Relaxed structures: Pm-3m LuMg(111) on P63/mmc MoSe2(0001)

3 cells of LuMg(111) on 7 of MoSe2(0001), with [1-21] along [5-4-10]; the film is strained by −3.6% and −3.6% in the plane and +1.5% along its normal. The learned potential PET-MAD placed the film on the substrate, for up to three pairs of terminations. DFT then relaxed up to 6 Å on each side of the interface, with the rest of the substrate held and the rest of the film rigid, and the same atoms of each slab alone.

The interface (18 Lu, 18 Mg, 28 Mo and 56 Se atoms), relaxed in r2SCAN+rVV10:
120
Lattice="-1.655 8.5995 0 -6.6199 -5.733 0 0 0 50.4" pbc="T T F"
Se -6.615 -1.911 6.766
Se -3.305 -1.911 6.766
Se -4.96 0.955 6.766
Se -1.65 0.955 6.766
Se -6.615 3.822 6.766
Se -3.305 3.822 6.766
Se -1.65 6.688 6.766
Mo -6.617 -3.823 8.42
Mo -4.962 -0.956 8.42
Mo -1.652 -0.956 8.42
Mo -6.617 1.91 8.42
Mo -3.307 1.91 8.42
Mo -4.962 4.777 8.42
Mo -1.652 4.777 8.42
Se -6.617 -1.912 10.069
Se -3.307 -1.912 10.069
Se -4.962 0.954 10.069
Se -1.653 0.954 10.069
Se -6.617 3.821 10.069
Se -3.308 3.821 10.069
Se -1.653 6.687 10.069
Se -6.62 -3.822 13.354
Se -4.965 -0.955 13.354
Se -1.655 -0.956 13.354
Se -6.62 1.911 13.354
Se -3.31 1.911 13.354
Se -4.965 4.777 13.354
Se -1.655 4.777 13.354
Mo -6.62 -1.911 15.014
Mo -3.31 -1.911 15.014
Mo -4.965 0.956 15.014
Mo -1.655 0.955 15.014
Mo -6.62 3.822 15.014
Mo -3.31 3.822 15.014
Mo -1.655 6.689 15.014
Se -6.62 -3.822 16.673
Se -4.965 -0.955 16.673
Se -1.655 -0.956 16.673
Se -6.62 1.911 16.673
Se -3.31 1.911 16.673
Se -4.965 4.777 16.673
Se -1.655 4.777 16.673
Se -6.62 -1.911 19.917
Se -3.31 -1.911 19.917
Se -4.965 0.956 19.917
Se -1.655 0.955 19.917
Se -6.62 3.822 19.917
Se -3.31 3.822 19.917
Se -1.655 6.689 19.917
Mo -6.62 -3.822 21.576
Mo -4.965 -0.955 21.576
Mo -1.655 -0.956 21.576
Mo -6.62 1.911 21.576
Mo -3.31 1.911 21.576
Mo -4.965 4.777 21.576
Mo -1.655 4.777 21.576
Se -6.62 -1.911 23.236
Se -3.31 -1.911 23.236
Se -4.965 0.956 23.236
Se -1.655 0.955 23.236
Se -6.62 3.822 23.236
Se -3.31 3.822 23.236
Se -1.655 6.689 23.236
Se -6.59 -3.822 26.425
Se -4.969 -0.965 26.428
Se -1.673 -0.946 26.408
Se -6.591 1.934 26.409
Se -3.299 1.914 26.357
Se -4.962 4.797 26.422
Se -1.639 4.753 26.407
Mo -4.912 0.967 28.049
Mo -1.668 0.994 28.047
Mo -3.322 3.786 28.047
Mo -1.648 6.692 28.02
Mo -6.601 -1.937 28.084
Mo -3.332 -1.91 28.08
Mo -6.591 3.85 28.085
Se -1.59 -0.907 29.704
Se -6.603 1.84 29.707
Se -1.712 4.809 29.702
Se -6.63 -3.878 29.846
Se -4.994 -0.91 29.835
Se -3.299 1.916 29.767
Se -4.903 4.788 29.847
Lu -6.989 -1.984 31.812
Lu -3.181 -1.54 31.819
Lu -6.365 3.528 31.826
Mg -3.3 1.918 32.592
Mg -1.658 6.685 32.886
Mg -4.96 -2.861 33.742
Lu -5.504 0.223 34.126
Lu -0.744 0.87 34.126
Lu -3.685 4.651 34.141
Mg -2.851 -1.093 35.187
Mg -6.144 3.022 35.191
Mg -0.926 3.816 35.19
Lu -3.323 1.909 36.214
Lu -1.661 6.705 36.253
Lu -4.952 -2.873 36.581
Mg -5.516 0.003 37.404
Mg -0.551 0.958 37.404
Mg -3.861 4.78 37.404
Lu -2.758 -0.953 38.491
Lu -6.068 2.869 38.491
Lu -1.103 3.825 38.491
Mg -4.965 -2.866 39.469
Mg -3.31 1.911 39.469
Mg -1.655 6.689 39.469
Lu -5.517 0.003 40.663
Lu -0.552 0.958 40.663
Lu -3.862 4.78 40.663
Mg -2.755 -0.955 41.818
Mg -6.065 2.867 41.818
Mg -1.1 3.822 41.818
Lu -4.963 -2.865 42.577
Lu -3.308 1.912 42.577
Lu -1.653 6.69 42.577
Mg -5.518 0.001 43.726
Mg -0.553 0.956 43.726
Mg -3.863 4.778 43.726

The strained slab of Pm-3m LuMg(111) alone (18 Lu and 18 Mg atoms), relaxed in r2SCAN+rVV10:
36
Lattice="-1.655 8.5995 0 -6.6199 -5.733 0 0 0 25.6" pbc="T T F"
Lu -2.768 -0.952 6.991
Lu -6.078 2.87 6.991
Lu -1.113 3.826 6.991
Mg -4.961 -2.868 8.06
Mg -3.306 1.91 8.06
Mg -1.651 6.688 8.06
Lu -5.522 0.002 9.036
Lu -0.557 0.958 9.036
Lu -3.867 4.78 9.036
Mg -2.757 -0.955 10.164
Mg -6.067 2.867 10.164
Mg -1.103 3.822 10.164
Lu -4.958 -2.869 11.26
Lu -3.303 1.909 11.26
Lu -1.648 6.686 11.26
Mg -5.509 -0.003 12.325
Mg -0.544 0.953 12.325
Mg -3.854 4.775 12.325
Lu -2.75 -0.958 13.412
Lu -6.06 2.864 13.412
Lu -1.095 3.819 13.412
Mg -4.957 -2.872 14.39
Mg -3.302 1.906 14.39
Mg -1.647 6.683 14.39
Lu -5.509 -0.003 15.584
Lu -0.544 0.953 15.584
Lu -3.854 4.775 15.584
Mg -2.747 -0.961 16.739
Mg -6.057 2.861 16.739
Mg -1.092 3.817 16.739
Lu -4.955 -2.871 17.498
Lu -3.3 1.907 17.498
Lu -1.645 6.684 17.498
Mg -5.51 -0.005 18.647
Mg -0.545 0.951 18.647
Mg -3.855 4.773 18.647

The interface (18 Lu, 18 Mg, 28 Mo and 56 Se atoms), relaxed in r2SCAN+rVV10:
120
Lattice="-1.655 8.5995 0 -6.6199 -5.733 0 0 0 50.4" pbc="T T F"
Se -6.615 -1.911 7
Se -3.305 -1.911 7
Se -4.96 0.955 7
Se -1.65 0.955 7
Se -6.615 3.822 7
Se -3.305 3.822 7
Se -1.65 6.688 7
Mo -6.617 -3.823 8.654
Mo -4.962 -0.956 8.654
Mo -1.652 -0.956 8.654
Mo -6.617 1.91 8.654
Mo -3.307 1.91 8.654
Mo -4.962 4.777 8.654
Mo -1.652 4.777 8.654
Se -6.617 -1.912 10.303
Se -3.307 -1.912 10.303
Se -4.962 0.954 10.303
Se -1.653 0.954 10.303
Se -6.617 3.821 10.303
Se -3.308 3.821 10.303
Se -1.653 6.687 10.303
Se -6.62 -3.822 13.588
Se -4.965 -0.955 13.588
Se -1.655 -0.956 13.588
Se -6.62 1.911 13.588
Se -3.31 1.911 13.588
Se -4.965 4.777 13.588
Se -1.655 4.777 13.588
Mo -6.62 -1.911 15.247
Mo -3.31 -1.911 15.247
Mo -4.965 0.956 15.247
Mo -1.655 0.955 15.247
Mo -6.62 3.822 15.247
Mo -3.31 3.822 15.247
Mo -1.655 6.689 15.247
Se -6.62 -3.822 16.907
Se -4.965 -0.955 16.907
Se -1.655 -0.956 16.907
Se -6.62 1.911 16.907
Se -3.31 1.911 16.907
Se -4.965 4.777 16.907
Se -1.655 4.777 16.907
Se -6.62 -1.911 20.151
Se -3.31 -1.911 20.151
Se -4.965 0.956 20.151
Se -1.655 0.955 20.151
Se -6.62 3.822 20.151
Se -3.31 3.822 20.151
Se -1.655 6.689 20.151
Mo -6.62 -3.822 21.81
Mo -4.965 -0.955 21.81
Mo -1.655 -0.956 21.81
Mo -6.62 1.911 21.81
Mo -3.31 1.911 21.81
Mo -4.965 4.777 21.81
Mo -1.655 4.777 21.81
Se -6.62 -1.911 23.47
Se -3.31 -1.911 23.47
Se -4.965 0.956 23.47
Se -1.655 0.955 23.47
Se -6.62 3.822 23.47
Se -3.31 3.822 23.47
Se -1.655 6.689 23.47
Se -6.615 -3.793 26.604
Se -4.963 -0.978 26.628
Se -1.644 -0.95 26.625
Se -6.653 1.894 26.61
Se -3.323 1.914 26.635
Se -4.931 4.754 26.597
Se -1.652 4.772 26.579
Mo -3.272 -1.958 28.25
Mo -5.015 0.938 28.249
Mo -6.608 3.829 28.244
Mo -6.67 -1.873 28.277
Mo -1.63 0.995 28.254
Mo -3.242 3.849 28.277
Mo -1.678 6.613 28.274
Se -6.568 -3.801 29.934
Se -6.667 1.932 29.926
Se -4.956 4.721 29.945
Se -4.95 -0.982 29.98
Se -1.646 -0.95 29.988
Se -3.328 1.913 29.985
Se -1.653 4.768 30.222
Mg -3.244 -2.12 31.968
Mg -5.175 1.028 31.969
Mg -1.497 1.094 31.962
Lu -6.391 -1.943 32.184
Lu -3.418 3.633 32.208
Lu -1.735 6.895 32.187
Mg -6.622 3.818 33.484
Mg -3.314 0.002 34.016
Mg -1.634 4.802 34.288
Lu -1.029 1.869 34.936
Lu -6.052 1.091 34.962
Lu -4.507 5.683 34.957
Mg -2.243 7.593 35.849
Mg -5.562 -1.827 35.861
Mg -3.783 2.891 35.874
Lu -3.315 0.025 37.135
Lu -6.625 3.847 37.135
Lu -1.66 4.803 37.135
Mg -6.073 0.981 38.221
Mg -1.108 1.936 38.221
Mg -4.418 5.758 38.221
Lu -5.522 -1.884 39.241
Lu -3.867 2.893 39.241
Lu -2.212 7.671 39.241
Mg -3.311 0.026 40.376
Mg -6.621 3.848 40.376
Mg -1.656 4.804 40.376
Lu -6.071 0.983 41.5
Lu -1.106 1.938 41.5
Lu -4.416 5.76 41.5
Mg -5.52 -1.885 42.412
Mg -3.865 2.893 42.412
Mg -2.21 7.67 42.412
Lu -3.314 0.028 43.562
Lu -6.624 3.85 43.562
Lu -1.66 4.806 43.562

The strained slab of Pm-3m LuMg(111) alone (18 Lu and 18 Mg atoms), relaxed in r2SCAN+rVV10:
36
Lattice="-1.655 8.5995 0 -6.6199 -5.733 0 0 0 25.6" pbc="T T F"
Mg -6.033 0.946 6.883
Mg -1.068 1.901 6.883
Mg -4.378 5.723 6.883
Lu -5.475 -1.924 8.095
Lu -3.82 2.854 8.095
Lu -2.165 7.631 8.095
Mg -3.277 -0.01 8.865
Mg -6.587 3.812 8.865
Mg -1.622 4.768 8.865
Lu -6.042 0.947 10.022
Lu -1.077 1.903 10.022
Lu -4.387 5.725 10.022
Mg -5.495 -1.918 11.189
Mg -3.84 2.86 11.189
Mg -2.185 7.637 11.189
Lu -3.292 -0.006 12.212
Lu -6.602 3.816 12.212
Lu -1.637 4.771 12.212
Mg -6.05 0.949 13.299
Mg -1.085 1.905 13.299
Mg -4.395 5.727 13.299
Lu -5.499 -1.916 14.318
Lu -3.844 2.862 14.318
Lu -2.189 7.639 14.318
Mg -3.288 -0.005 15.454
Mg -6.598 3.817 15.454
Mg -1.633 4.772 15.454
Lu -6.048 0.951 16.577
Lu -1.083 1.907 16.577
Lu -4.393 5.729 16.577
Mg -5.497 -1.916 17.489
Mg -3.842 2.861 17.489
Mg -2.187 7.639 17.489
Lu -3.291 -0.003 18.639
Lu -6.601 3.819 18.639
Lu -1.637 4.774 18.639
